Relaxed structures: LaCo3CuC

In LaCo3CuC, one C atom in 6 was replaced by B or Ge. All runs used one cell of 36 atoms, in which the atoms and the lattice relaxed.

LaCo3CuC (P6/mmm), relaxed in r2SCAN+SOC:
{"group": "P6/mmm", "cell": {"a": 5.099, "c": 6.677}, "sites": [["C", "2d", "1/3", "2/3", 0.5], ["Co", "6i", 0, 0.5, 0.3082], ["Cu", "2c", "1/3", "2/3", 0], ["La", "1a", 0, 0, 0], ["La", "1b", 0, 0, 0.5]]}

B substituting for C in LaCo3CuC (P6/mmm), 1 in 6, relaxed in r2SCAN:
{"group": "R32", "cell": {"a": 8.847, "c": 20.053}, "sites": [["B", "3a", 0, 0, 0], ["C", "6c", 0, 0, 0.3331], ["C", "9d", 0, 0.3329, 0], ["Co", "18f", 0.0003, 0.1701, 0.0656], ["Co", "18f", 0.0012, 0.1668, 0.3969], ["Co", "18f", 0.0016, 0.1673, 0.2695], ["Cu", "3b", 0, 0, 0.5], ["Cu", "6c", 0, 0, 0.1668], ["Cu", "9e", 0, 0.3314, 0.5], ["La", "9d", 0, 0.6699, 0], ["La", "9e", 0, 0.6663, 0.5]]}

B substituting for C in LaCo3CuC (P6/mmm), 1 in 6, relaxed in PBEsol:
{"group": "R32", "cell": {"a": 8.777, "c": 19.961}, "sites": [["B", "3b", 0, 0, 0.5], ["C", "6c", 0, 0, 0.167], ["C", "9e", 0, 0.3322, 0.5], ["Co", "18f", 0.0003, 0.1699, 0.5662], ["Co", "18f", 0.0012, 0.1669, 0.8971], ["Co", "18f", 0.0016, 0.1675, 0.7692], ["Cu", "3a", 0, 0, 0], ["Cu", "6c", 0, 0, 0.333], ["Cu", "9d", 0, 0.3306, 0], ["La", "9d", 0, 0.6659, 0], ["La", "9e", 0, 0.6699, 0.5]]}

B substituting for C in LaCo3CuC (P6/mmm), 1 in 6, relaxed in r2SCAN+SOC:
{"group": "R32", "cell": {"a": 8.846, "c": 20.054}, "sites": [["B", "3b", 0, 0, 0.5], ["C", "6c", 0, 0, 0.167], ["C", "9e", 0, 0.333, 0.5], ["Co", "18f", 0.0003, 0.1701, 0.5656], ["Co", "18f", 0.0013, 0.1668, 0.8969], ["Co", "18f", 0.0016, 0.1673, 0.7694], ["Cu", "3a", 0, 0, 0], ["Cu", "6c", 0, 0, 0.3332], ["Cu", "9d", 0, 0.3309, 0], ["La", "9d", 0, 0.666, 0], ["La", "9e", 0, 0.6698, 0.5]]}

Ge substituting for C in LaCo3CuC (P6/mmm), 1 in 6, relaxed in r2SCAN:
{"group": "R32", "cell": {"a": 8.972, "c": 20.209}, "sites": [["C", "6c", 0, 0, 0.1683], ["C", "9e", 0, 0.3419, 0.5], ["Co", "18f", 0.0013, 0.1906, 0.57], ["Co", "18f", 0.005, 0.1658, 0.8959], ["Co", "18f", 0.0063, 0.1675, 0.7687], ["Cu", "3a", 0, 0, 0], ["Cu", "6c", 0, 0, 0.3346], ["Cu", "9d", 0, 0.3181, 0], ["Ge", "3b", 0, 0, 0.5], ["La", "9d", 0, 0.661, 0], ["La", "9e", 0, 0.6648, 0.5]]}

Ge substituting for C in LaCo3CuC (P6/mmm), 1 in 6, relaxed in PBEsol:
{"group": "R32", "cell": {"a": 8.885, "c": 20.165}, "sites": [["C", "6c", 0, 0, 0.3317], ["C", "9d", 0, 0.339, 0], ["Co", "18f", 0.0014, 0.1884, 0.0715], ["Co", "18f", 0.0042, 0.1659, 0.3959], ["Co", "18f", 0.0057, 0.1679, 0.2688], ["Cu", "3b", 0, 0, 0.5], ["Cu", "6c", 0, 0, 0.1665], ["Cu", "9e", 0, 0.3156, 0.5], ["Ge", "3a", 0, 0, 0], ["La", "9d", 0, 0.6651, 0], ["La", "9e", 0, 0.6597, 0.5]]}

Ge substituting for C in LaCo3CuC (P6/mmm), 1 in 6, relaxed in r2SCAN+SOC:
{"group": "R32", "cell": {"a": 8.972, "c": 20.214}, "sites": [["C", "6c", 0, 0, 0.1683], ["C", "9e", 0, 0.3419, 0.5], ["Co", "18f", 0.0013, 0.1905, 0.57], ["Co", "18f", 0.005, 0.1658, 0.8959], ["Co", "18f", 0.0062, 0.1675, 0.7687], ["Cu", "3a", 0, 0, 0], ["Cu", "6c", 0, 0, 0.3345], ["Cu", "9d", 0, 0.3181, 0], ["Ge", "3b", 0, 0, 0.5], ["La", "9d", 0, 0.6611, 0], ["La", "9e", 0, 0.6648, 0.5]]}
